Relaxed structures from a DFT study of a neutral P atom on Si's site in H-covered Si(001)-2×1, strained by −1.5% in its plane

They can include metastable forms and reference structures, such as a clean host or a free molecule. Learned potentials proposed many of the starting structures, and made any amorphous part.

A slab (H48PSi223), relaxed in r2SCAN+rVV10 with the first 64 atoms held:
272
Lattice="15.1441 0 0 0 15.1441 0 0 0 32.5" pbc="T T F"
H 1.122 1.893 6
H 2.664 1.893 6
H 4.908 1.893 6
H 6.45 1.893 6
H 8.694 1.893 6
H 10.236 1.893 6
H 12.48 1.893 6
H 14.022 1.893 6
H 1.122 5.679 6
H 2.664 5.679 6
H 4.908 5.679 6
H 6.45 5.679 6
H 8.694 5.679 6
H 10.236 5.679 6
H 12.48 5.679 6
H 14.022 5.679 6
H 1.122 9.465 6
H 2.664 9.465 6
H 4.908 9.465 6
H 6.45 9.465 6
H 8.694 9.465 6
H 10.236 9.465 6
H 12.48 9.465 6
H 14.022 9.465 6
H 1.122 13.251 6
H 2.664 13.251 6
H 4.908 13.251 6
H 6.45 13.251 6
H 8.694 13.251 6
H 10.236 13.251 6
H 12.48 13.251 6
H 14.022 13.251 6
Si 0 1.893 6.98
Si 3.786 1.893 6.98
Si 7.572 1.893 6.98
Si 11.358 1.893 6.98
Si 0 5.679 6.98
Si 3.786 5.679 6.98
Si 7.572 5.679 6.98
Si 11.358 5.679 6.98
Si 0 9.465 6.98
Si 3.786 9.465 6.98
Si 7.572 9.465 6.98
Si 11.358 9.465 6.98
Si 0 13.251 6.98
Si 3.786 13.251 6.98
Si 7.572 13.251 6.98
Si 11.358 13.251 6.98
Si 0 0 8.354
Si 3.786 0 8.354
Si 7.572 0 8.354
Si 11.358 0 8.354
Si 0 3.786 8.354
Si 3.786 3.786 8.354
Si 7.572 3.786 8.354
Si 11.358 3.786 8.354
Si 0 7.572 8.354
Si 3.786 7.572 8.354
Si 7.572 7.572 8.354
Si 11.358 7.572 8.354
Si 0 11.358 8.354
Si 3.786 11.358 8.354
Si 7.572 11.358 8.354
Si 11.358 11.358 8.354
Si 1.893 0 9.722
Si 5.679 0 9.728
Si 9.465 0 9.723
Si 13.251 0 9.728
Si 1.893 3.786 9.723
Si 5.679 3.786 9.729
Si 9.465 3.786 9.723
Si 13.251 3.786 9.728
Si 1.893 7.572 9.723
Si 5.679 7.572 9.729
Si 9.465 7.572 9.723
Si 13.251 7.572 9.729
Si 1.893 11.358 9.723
Si 5.679 11.358 9.728
Si 9.465 11.358 9.723
Si 13.251 11.359 9.729
Si 1.893 1.893 11.094
Si 5.679 1.892 11.105
Si 9.465 1.893 11.095
Si 13.251 1.893 11.105
Si 1.893 5.679 11.094
Si 5.679 5.679 11.105
Si 9.465 5.679 11.094
Si 13.252 5.679 11.105
Si 1.893 9.465 11.094
Si 5.679 9.465 11.105
Si 9.465 9.465 11.094
Si 13.251 9.465 11.105
Si 1.893 13.251 11.094
Si 5.679 13.251 11.105
Si 9.465 13.251 11.094
Si 13.251 13.252 11.105
Si 0.007 1.893 12.473
Si 3.779 1.892 12.474
Si 7.578 1.893 12.473
Si 11.352 1.892 12.474
Si 0.007 5.679 12.474
Si 3.779 5.678 12.474
Si 7.578 5.679 12.473
Si 11.352 5.678 12.474
Si 0.006 9.466 12.474
Si 3.779 9.465 12.474
Si 7.578 9.466 12.473
Si 11.352 9.465 12.474
Si 0.007 13.253 12.473
Si 3.779 13.251 12.473
Si 7.578 13.252 12.473
Si 11.352 13.251 12.474
Si 0.013 0.001 13.848
Si 3.774 -0.001 13.848
Si 7.582 0 13.848
Si 11.348 -0.001 13.848
Si 0.012 3.785 13.847
Si 3.775 3.784 13.848
Si 7.583 3.786 13.847
Si 11.348 3.784 13.847
Si 0.012 7.573 13.846
Si 3.774 7.572 13.847
Si 7.582 7.573 13.846
Si 11.349 7.571 13.846
Si 0.011 11.361 13.847
Si 3.774 11.359 13.848
Si 7.582 11.359 13.847
Si 11.348 11.358 13.847
Si 1.893 0 15.247
Si 5.678 0 15.2
Si 9.465 0 15.244
Si 13.253 -0.001 15.2
Si 1.893 3.783 15.244
Si 5.679 3.784 15.2
Si 9.465 3.783 15.242
Si 13.253 3.782 15.2
Si 1.893 7.572 15.244
Si 5.678 7.572 15.199
Si 9.466 7.571 15.241
Si 13.252 7.571 15.2
Si 1.892 11.361 15.244
Si 5.679 11.36 15.2
Si 9.465 11.36 15.242
Si 13.252 11.361 15.2
Si 1.894 1.893 16.632
Si 5.677 1.891 16.568
Si 9.466 1.892 16.629
Si 13.254 1.89 16.568
Si 1.892 5.677 16.625
Si 5.677 5.678 16.563
Si 9.466 5.677 16.623
Si 13.255 5.676 16.563
Si 1.892 9.467 16.625
Si 5.676 9.466 16.563
Si 9.466 9.466 16.622
Si 13.256 9.466 16.563
Si 1.893 13.252 16.631
Si 5.676 13.252 16.568
Si 9.465 13.251 16.629
Si 13.253 13.253 16.569
Si 3.82 1.894 17.978
Si 7.538 1.886 17.971
Si 11.392 1.888 17.971
Si 15.113 1.888 17.976
Si 3.816 5.678 17.969
Si 7.54 5.673 17.964
Si 11.392 5.675 17.964
Si 15.113 5.674 17.973
Si 3.816 9.471 17.968
Si 7.54 9.466 17.964
Si 11.393 9.471 17.963
Si 15.113 9.464 17.973
Si 15.112 13.249 17.977
Si 3.818 13.256 17.976
Si 7.538 13.253 17.971
Si 11.391 13.258 17.972
Si 7.52 3.782 19.341
Si 11.415 3.783 19.34
Si 15.1 3.782 19.35
Si 3.822 7.575 19.335
Si 7.522 7.57 19.331
Si 11.419 7.573 19.328
Si 15.102 7.569 19.344
Si 3.83 11.361 19.349
Si 7.518 11.357 19.341
Si 11.413 11.362 19.341
Si 3.832 0.003 19.355
Si 11.404 0.001 19.355
Si 3.831 3.791 19.351
Si 15.099 11.355 19.351
Si 7.524 15.142 19.354
Si 15.097 15.141 19.353
Si 1.892 0 20.636
Si 9.463 -0.001 20.638
Si 1.893 3.784 20.635
Si 9.467 3.76 20.607
Si 1.893 7.572 20.633
Si 9.473 7.571 20.594
Si 1.893 11.359 20.635
Si 9.465 11.38 20.608
Si 5.679 0 20.821
Si 5.682 3.781 20.817
Si 13.254 3.779 20.815
Si 5.672 7.573 20.79
Si 13.253 7.571 20.806
Si 5.68 11.364 20.814
Si 13.251 11.36 20.816
Si 13.251 15.142 20.819
Si 9.494 5.669 21.918
Si 9.488 9.472 21.921
Si 1.891 1.892 21.978
Si 9.466 1.892 21.984
Si 1.892 5.679 21.974
Si 1.891 9.465 21.973
Si 9.464 13.249 21.982
Si 1.892 13.251 21.977
Si 5.672 1.895 22.232
Si 13.256 1.89 22.23
Si 5.648 5.694 22.208
Si 13.267 5.681 22.215
Si 5.645 9.453 22.206
Si 13.264 9.458 22.217
Si 5.671 13.25 22.231
Si 13.255 13.249 22.23
Si 7.687 5.641 23.396
Si 7.678 9.504 23.398
Si 0.104 1.893 23.489
Si 3.679 1.889 23.488
Si 7.668 1.903 23.487
Si 11.261 1.883 23.487
Si 11.258 5.642 23.455
Si 0.107 5.679 23.489
Si 3.674 5.677 23.494
Si 0.105 9.467 23.489
Si 3.672 9.463 23.494
Si 11.254 9.491 23.457
Si 7.667 13.243 23.484
Si 0.104 13.253 23.488
Si 3.679 13.25 23.488
Si 11.258 13.251 23.485
P 8.294 7.57 24.497
Si 10.639 7.564 24.631
Si 0.693 0.001 24.733
Si 8.265 -0.001 24.736
Si 0.692 3.785 24.732
Si 3.091 3.78 24.734
Si 8.279 3.804 24.738
Si 10.672 3.776 24.734
Si 0.688 7.573 24.732
Si 3.086 7.57 24.736
Si 8.273 11.343 24.738
Si 0.692 11.361 24.732
Si 3.091 11.36 24.734
Si 10.667 11.36 24.733
Si 3.091 15.142 24.734
Si 10.663 15.138 24.735
H 7.79 7.565 25.82
H 0.132 0.002 26.118
H 7.705 0.001 26.12
H 0.133 3.793 26.117
H 3.652 3.784 26.118
H 11.232 3.813 26.117
H 7.689 3.866 26.109
H 0.128 7.575 26.117
H 3.649 7.568 26.12
H 10.897 7.567 26.099
H 7.685 11.288 26.109
H 11.226 11.324 26.117
H 0.133 11.356 26.117
H 3.652 11.352 26.118
H 3.653 15.141 26.118
H 11.221 15.137 26.12

A slab (H48PSi223), relaxed in r2SCAN+rVV10 with the first 64 atoms held:
272
Lattice="15.1441 0 0 0 15.1441 0 0 0 32.5" pbc="T T F"
H 1.122 1.893 6
H 2.664 1.893 6
H 4.908 1.893 6
H 6.45 1.893 6
H 8.694 1.893 6
H 10.236 1.893 6
H 12.48 1.893 6
H 14.022 1.893 6
H 1.122 5.679 6
H 2.664 5.679 6
H 4.908 5.679 6
H 6.45 5.679 6
H 8.694 5.679 6
H 10.236 5.679 6
H 12.48 5.679 6
H 14.022 5.679 6
H 1.122 9.465 6
H 2.664 9.465 6
H 4.908 9.465 6
H 6.45 9.465 6
H 8.694 9.465 6
H 10.236 9.465 6
H 12.48 9.465 6
H 14.022 9.465 6
H 1.122 13.251 6
H 2.664 13.251 6
H 4.908 13.251 6
H 6.45 13.251 6
H 8.694 13.251 6
H 10.236 13.251 6
H 12.48 13.251 6
H 14.022 13.251 6
Si 0 1.893 6.98
Si 3.786 1.893 6.98
Si 7.572 1.893 6.98
Si 11.358 1.893 6.98
Si 0 5.679 6.98
Si 3.786 5.679 6.98
Si 7.572 5.679 6.98
Si 11.358 5.679 6.98
Si 0 9.465 6.98
Si 3.786 9.465 6.98
Si 7.572 9.465 6.98
Si 11.358 9.465 6.98
Si 0 13.251 6.98
Si 3.786 13.251 6.98
Si 7.572 13.251 6.98
Si 11.358 13.251 6.98
Si 0 0 8.354
Si 3.786 0 8.354
Si 7.572 0 8.354
Si 11.358 0 8.354
Si 0 3.786 8.354
Si 3.786 3.786 8.354
Si 7.572 3.786 8.354
Si 11.358 3.786 8.354
Si 0 7.572 8.354
Si 3.786 7.572 8.354
Si 7.572 7.572 8.354
Si 11.358 7.572 8.354
Si 0 11.358 8.354
Si 3.786 11.358 8.354
Si 7.572 11.358 8.354
Si 11.358 11.358 8.354
Si 1.893 0 9.723
Si 5.679 0 9.728
Si 9.465 0 9.723
Si 13.251 0 9.728
Si 1.893 3.786 9.723
Si 5.679 3.786 9.729
Si 9.465 3.786 9.723
Si 13.251 3.786 9.728
Si 1.893 7.572 9.723
Si 5.679 7.572 9.729
Si 9.465 7.572 9.723
Si 13.251 7.572 9.729
Si 1.893 11.358 9.723
Si 5.679 11.358 9.728
Si 9.465 11.358 9.723
Si 13.251 11.358 9.729
Si 1.893 1.892 11.094
Si 5.679 1.892 11.105
Si 9.466 1.893 11.094
Si 13.252 1.893 11.104
Si 1.892 5.679 11.094
Si 5.679 5.679 11.105
Si 9.466 5.679 11.094
Si 13.252 5.679 11.105
Si 1.892 9.465 11.094
Si 5.679 9.465 11.105
Si 9.466 9.465 11.094
Si 13.251 9.465 11.105
Si 1.892 13.251 11.094
Si 5.679 13.251 11.105
Si 9.466 13.251 11.095
Si 13.252 13.252 11.105
Si 0.006 1.893 12.474
Si 3.779 1.891 12.473
Si 7.579 1.892 12.473
Si 11.353 1.891 12.473
Si 0.006 5.68 12.475
Si 3.779 5.678 12.474
Si 7.579 5.679 12.473
Si 11.353 5.678 12.474
Si 0.006 9.466 12.474
Si 3.779 9.465 12.473
Si 7.579 9.466 12.473
Si 11.353 9.465 12.473
Si 0.006 13.252 12.475
Si 3.779 13.25 12.473
Si 7.579 13.251 12.473
Si 11.354 13.25 12.474
Si 0.01 0.001 13.85
Si 7.584 0 13.847
Si 11.35 -0.001 13.848
Si 0.011 3.786 13.848
Si 3.774 3.785 13.847
Si 7.584 3.786 13.846
Si 11.35 3.784 13.847
Si 0.011 7.573 13.848
Si 3.774 7.572 13.847
Si 7.583 7.573 13.846
Si 11.349 7.571 13.847
Si 0.009 11.359 13.849
Si 3.773 11.358 13.847
Si 7.583 11.359 13.847
Si 11.35 11.357 13.848
Si 3.774 15.142 13.848
Si 1.892 0 15.245
Si 13.251 0 15.205
Si 1.893 3.785 15.244
Si 5.679 3.784 15.197
Si 9.467 3.783 15.24
Si 13.252 3.784 15.202
Si 1.893 7.574 15.244
Si 5.679 7.574 15.197
Si 9.466 7.573 15.24
Si 13.252 7.573 15.202
Si 1.891 11.359 15.244
Si 5.678 11.36 15.198
Si 9.467 11.359 15.242
Si 13.251 11.357 15.205
Si 5.679 15.142 15.198
Si 9.467 15.142 15.242
Si 1.894 1.893 16.628
Si 5.678 1.89 16.563
Si 9.47 1.891 16.625
Si 13.254 1.893 16.573
Si 1.892 5.679 16.625
Si 5.677 5.679 16.559
Si 9.469 5.678 16.621
Si 13.255 5.678 16.567
Si 1.893 9.466 16.627
Si 5.677 9.467 16.563
Si 9.469 9.466 16.624
Si 13.253 9.463 16.573
Si 1.888 13.251 16.628
Si 5.677 13.251 16.566
Si 9.467 13.25 16.629
Si 13.251 13.25 16.571
Si 3.821 1.893 17.973
Si 7.542 1.88 17.962
Si 11.39 1.89 17.976
Si 15.116 1.888 17.977
Si 3.819 5.681 17.967
Si 7.542 5.676 17.959
Si 11.392 5.68 17.969
Si 15.115 5.676 17.974
Si 3.819 9.471 17.97
Si 7.541 9.472 17.962
Si 11.389 9.469 17.976
Si 15.115 9.463 17.978
Si 7.54 13.248 17.969
Si 15.109 13.248 17.978
Si 3.814 13.253 17.968
Si 11.39 13.252 17.977
Si 3.827 -0.001 19.346
Si 3.831 3.791 19.343
Si 7.527 3.778 19.324
Si 11.417 3.79 19.345
Si 15.107 3.784 19.349
Si 3.83 7.573 19.34
Si 7.525 7.573 19.324
Si 11.414 7.569 19.346
Si 3.826 11.364 19.345
Si 7.523 11.357 19.346
Si 7.524 15.138 19.346
Si 11.407 0 19.355
Si 15.106 7.568 19.35
Si 11.406 11.36 19.354
Si 15.094 11.355 19.355
Si 15.095 15.14 19.354
Si 1.902 3.785 20.636
Si 9.461 3.76 20.608
Si 1.902 7.572 20.636
Si 9.459 7.592 20.609
Si 1.89 11.359 20.633
Si 9.461 11.364 20.63
Si 1.891 15.141 20.633
Si 9.462 15.134 20.63
Si 5.69 3.767 20.795
Si 13.26 3.778 20.812
Si 5.687 7.591 20.793
Si 13.259 7.575 20.812
Si 5.674 11.368 20.805
Si 13.249 11.356 20.824
Si 5.675 15.134 20.805
Si 13.25 15.141 20.824
Si 9.509 5.675 21.915
Si 1.89 1.89 21.974
Si 9.467 1.884 21.97
Si 1.932 5.678 21.976
Si 1.89 9.467 21.974
Si 9.464 9.47 21.97
Si 9.461 13.248 21.985
Si 1.889 13.25 21.977
Si 5.66 1.883 22.209
Si 13.256 1.894 22.232
Si 5.681 5.682 22.173
Si 13.282 5.676 22.208
Si 5.657 9.475 22.208
Si 13.253 9.459 22.233
Si 13.25 13.249 22.235
Si 5.673 13.251 22.227
P 7.718 5.677 23.354
Si 0.107 1.895 23.49
Si 3.679 1.884 23.48
Si 7.654 1.896 23.452
Si 11.253 1.884 23.483
Si 0.132 5.68 23.484
Si 3.723 5.677 23.512
Si 11.275 5.672 23.461
Si 0.106 9.465 23.489
Si 3.679 9.469 23.48
Si 7.65 9.462 23.451
Si 11.249 9.464 23.484
Si 3.68 13.248 23.483
Si 11.253 13.245 23.492
Si 0.102 13.252 23.488
Si 7.665 13.251 23.488
Si 8.26 3.833 24.625
Si 8.254 7.522 24.622
Si 0.695 0 24.732
Si 8.261 0.016 24.734
Si 0.711 3.787 24.73
Si 3.112 3.774 24.733
Si 10.652 3.795 24.699
Si 0.71 7.573 24.729
Si 3.111 7.579 24.733
Si 10.646 7.552 24.696
Si 8.258 11.341 24.734
Si 0.694 11.359 24.731
Si 3.093 11.359 24.73
Si 10.656 11.351 24.735
Si 3.093 15.139 24.729
Si 10.659 15.141 24.734
H 7.604 4.061 25.945
H 7.601 7.295 25.943
H 0.137 0.005 26.117
H 3.659 0 26.111
H 7.695 0.031 26.116
H 11.212 0.008 26.121
H 0.157 3.8 26.117
H 3.671 3.763 26.117
H 11.129 3.83 26.113
H 11.116 7.517 26.112
H 0.155 7.564 26.116
H 3.669 7.585 26.117
H 7.692 11.33 26.116
H 11.21 11.337 26.121
H 0.137 11.356 26.116
H 3.658 11.352 26.112

A slab (H48PSi223, net moment 0.4 μB), relaxed in r2SCAN+rVV10 with the first 64 atoms held:
272
Lattice="15.1441 0 0 0 15.1441 0 0 0 32.5" pbc="T T F"
H 1.122 1.893 6
H 2.664 1.893 6
H 4.908 1.893 6
H 6.45 1.893 6
H 8.694 1.893 6
H 10.236 1.893 6
H 12.48 1.893 6
H 14.022 1.893 6
H 1.122 5.679 6
H 2.664 5.679 6
H 4.908 5.679 6
H 6.45 5.679 6
H 8.694 5.679 6
H 10.236 5.679 6
H 12.48 5.679 6
H 14.022 5.679 6
H 1.122 9.465 6
H 2.664 9.465 6
H 4.908 9.465 6
H 6.45 9.465 6
H 8.694 9.465 6
H 10.236 9.465 6
H 12.48 9.465 6
H 14.022 9.465 6
H 1.122 13.251 6
H 2.664 13.251 6
H 4.908 13.251 6
H 6.45 13.251 6
H 8.694 13.251 6
H 10.236 13.251 6
H 12.48 13.251 6
H 14.022 13.251 6
Si 0 1.893 6.98
Si 3.786 1.893 6.98
Si 7.572 1.893 6.98
Si 11.358 1.893 6.98
Si 0 5.679 6.98
Si 3.786 5.679 6.98
Si 7.572 5.679 6.98
Si 11.358 5.679 6.98
Si 0 9.465 6.98
Si 3.786 9.465 6.98
Si 7.572 9.465 6.98
Si 11.358 9.465 6.98
Si 0 13.251 6.98
Si 3.786 13.251 6.98
Si 7.572 13.251 6.98
Si 11.358 13.251 6.98
Si 0 0 8.354
Si 3.786 0 8.354
Si 7.572 0 8.354
Si 11.358 0 8.354
Si 0 3.786 8.354
Si 3.786 3.786 8.354
Si 7.572 3.786 8.354
Si 11.358 3.786 8.354
Si 0 7.572 8.354
Si 3.786 7.572 8.354
Si 7.572 7.572 8.354
Si 11.358 7.572 8.354
Si 0 11.358 8.354
Si 3.786 11.358 8.354
Si 7.572 11.358 8.354
Si 11.358 11.358 8.354
Si 1.893 0 9.723
Si 5.679 0 9.729
Si 9.465 0 9.723
Si 13.251 -0.001 9.728
Si 1.893 3.786 9.723
Si 5.679 3.786 9.729
Si 9.465 3.786 9.723
Si 13.251 3.786 9.729
Si 1.893 7.572 9.723
Si 5.679 7.572 9.729
Si 9.465 7.572 9.723
Si 13.251 7.573 9.729
Si 1.893 11.358 9.723
Si 5.679 11.359 9.729
Si 9.465 11.359 9.723
Si 13.251 11.359 9.728
Si 1.893 1.893 11.094
Si 5.679 1.893 11.105
Si 9.466 1.893 11.094
Si 13.252 1.892 11.104
Si 1.893 5.679 11.093
Si 5.679 5.679 11.105
Si 9.466 5.679 11.094
Si 13.251 5.679 11.104
Si 1.893 9.466 11.094
Si 5.679 9.465 11.105
Si 9.465 9.465 11.094
Si 13.251 9.466 11.104
Si 1.893 13.251 11.095
Si 5.679 13.251 11.106
Si 9.465 13.251 11.095
Si 13.251 13.251 11.106
Si 0.007 1.892 12.473
Si 3.779 1.892 12.473
Si 7.579 1.893 12.473
Si 11.353 1.891 12.473
Si 0.006 5.68 12.473
Si 3.779 5.679 12.473
Si 7.579 5.679 12.473
Si 11.352 5.678 12.473
Si 0.005 9.467 12.473
Si 3.779 9.465 12.473
Si 7.579 9.466 12.473
Si 11.352 9.466 12.473
Si 11.351 13.25 12.475
Si 0.007 13.252 12.475
Si 3.779 13.25 12.475
Si 7.579 13.252 12.475
Si 3.774 0 13.849
Si 7.584 0.001 13.849
Si 11.347 -0.001 13.849
Si 0.01 3.786 13.846
Si 3.775 3.786 13.846
Si 7.585 3.786 13.846
Si 11.349 3.784 13.846
Si 0.009 7.574 13.846
Si 3.774 7.572 13.846
Si 7.584 7.572 13.846
Si 11.348 7.572 13.846
Si 0.011 11.359 13.849
Si 3.774 11.357 13.849
Si 7.584 11.358 13.849
Si 0.012 0.001 13.85
Si 11.346 11.357 13.85
Si 1.894 0.002 15.248
Si 5.679 0 15.2
Si 9.466 0 15.246
Si 1.892 3.785 15.241
Si 5.679 3.785 15.196
Si 9.468 3.783 15.241
Si 13.252 3.785 15.2
Si 1.891 7.575 15.24
Si 5.679 7.573 15.196
Si 9.467 7.573 15.241
Si 13.251 7.573 15.2
Si 1.892 11.358 15.245
Si 5.679 11.359 15.2
Si 9.464 11.356 15.248
Si 13.251 11.36 15.2
Si 13.252 15.142 15.2
Si 1.894 1.898 16.632
Si 5.68 1.894 16.565
Si 9.467 1.894 16.63
Si 13.252 1.891 16.564
Si 1.886 5.681 16.62
Si 5.679 5.679 16.56
Si 9.473 5.677 16.62
Si 13.251 5.679 16.563
Si 1.892 9.464 16.63
Si 5.679 9.464 16.565
Si 9.464 9.46 16.632
Si 13.251 9.467 16.564
Si 1.889 13.251 16.629
Si 5.679 13.251 16.566
Si 9.469 13.251 16.629
Si 13.251 13.251 16.568
Si 3.826 1.896 17.977
Si 7.536 1.887 17.973
Si 11.394 1.891 17.972
Si 15.11 1.889 17.972
Si 3.813 5.683 17.958
Si 7.545 5.675 17.958
Si 11.393 5.68 17.971
Si 15.11 5.678 17.971
Si 3.822 9.471 17.972
Si 7.533 9.462 17.977
Si 11.393 9.469 17.972
Si 15.109 9.467 17.972
Si 7.542 13.249 17.968
Si 15.11 13.249 17.977
Si 3.816 13.254 17.969
Si 11.393 13.253 17.977
Si 3.831 0.001 19.346
Si 3.826 3.802 19.342
Si 7.537 3.792 19.338
Si 11.414 3.785 19.343
Si 15.09 3.783 19.343
Si 3.821 7.566 19.338
Si 7.533 7.556 19.342
Si 11.413 7.575 19.343
Si 15.089 7.573 19.343
Si 3.828 11.363 19.345
Si 7.528 11.357 19.346
Si 7.531 15.14 19.346
Si 11.411 0.002 19.353
Si 11.409 11.36 19.352
Si 15.092 11.356 19.353
Si 15.093 15.142 19.352
Si 1.887 3.775 20.618
Si 9.473 3.773 20.618
Si 1.886 7.585 20.617
Si 9.472 7.582 20.619
Si 1.89 11.362 20.629
Si 9.467 11.361 20.628
Si 1.892 15.141 20.627
Si 9.469 15.14 20.629
Si 5.68 0.003 20.8
Si 13.253 0.004 20.825
Si 5.684 3.781 20.793
Si 13.253 3.786 20.82
Si 5.674 7.577 20.792
Si 13.25 7.572 20.82
Si 5.678 11.355 20.799
Si 13.251 11.354 20.825
Si 1.896 5.681 21.932
Si 9.463 5.677 21.933
Si 1.894 1.889 21.968
Si 9.467 1.888 21.97
Si 1.891 9.47 21.97
Si 9.464 9.469 21.968
Si 1.891 13.252 21.974
Si 9.468 13.25 21.975
Si 5.683 1.895 22.222
Si 13.253 1.9 22.237
P 5.68 5.679 22.183
Si 13.251 5.679 22.228
Si 5.676 9.464 22.222
Si 13.25 9.458 22.237
Si 5.679 13.251 22.222
Si 13.251 13.251 22.23
Si 3.693 5.682 23.43
Si 7.665 5.675 23.431
Si 0.114 1.9 23.488
Si 3.692 1.875 23.467
Si 7.672 1.877 23.472
Si 11.249 1.894 23.489
Si 0.127 5.681 23.471
Si 11.231 5.677 23.471
Si 0.11 9.463 23.489
Si 3.687 9.481 23.471
Si 7.667 9.482 23.467
Si 11.245 9.458 23.488
Si 11.256 13.248 23.486
Si 0.103 13.254 23.485
Si 3.685 13.25 23.477
Si 7.674 13.252 23.478
Si 0.7 0.002 24.728
Si 0.747 3.797 24.711
Si 3.151 3.784 24.692
Si 8.215 3.783 24.698
Si 10.619 3.792 24.713
Si 0.74 7.565 24.713
Si 3.145 7.574 24.696
Si 8.208 7.574 24.692
Si 10.611 7.561 24.711
Si 0.697 11.361 24.729
Si 3.095 11.363 24.727
Si 8.261 11.363 24.726
Si 10.659 11.355 24.728
Si 3.098 15.139 24.726
Si 8.264 15.139 24.728
Si 10.662 15.141 24.729
H 0.145 0.009 26.114
H 3.668 0.004 26.106
H 7.695 0.003 26.108
H 11.217 0 26.115
H 0.225 3.817 26.11
H 3.73 3.824 26.066
H 7.635 3.825 26.072
H 11.146 3.812 26.11
H 0.214 7.545 26.11
H 3.725 7.532 26.07
H 7.629 7.534 26.067
H 11.134 7.541 26.11
H 11.213 11.349 26.114
H 0.142 11.358 26.114
H 3.664 11.354 26.107
H 7.691 11.354 26.106
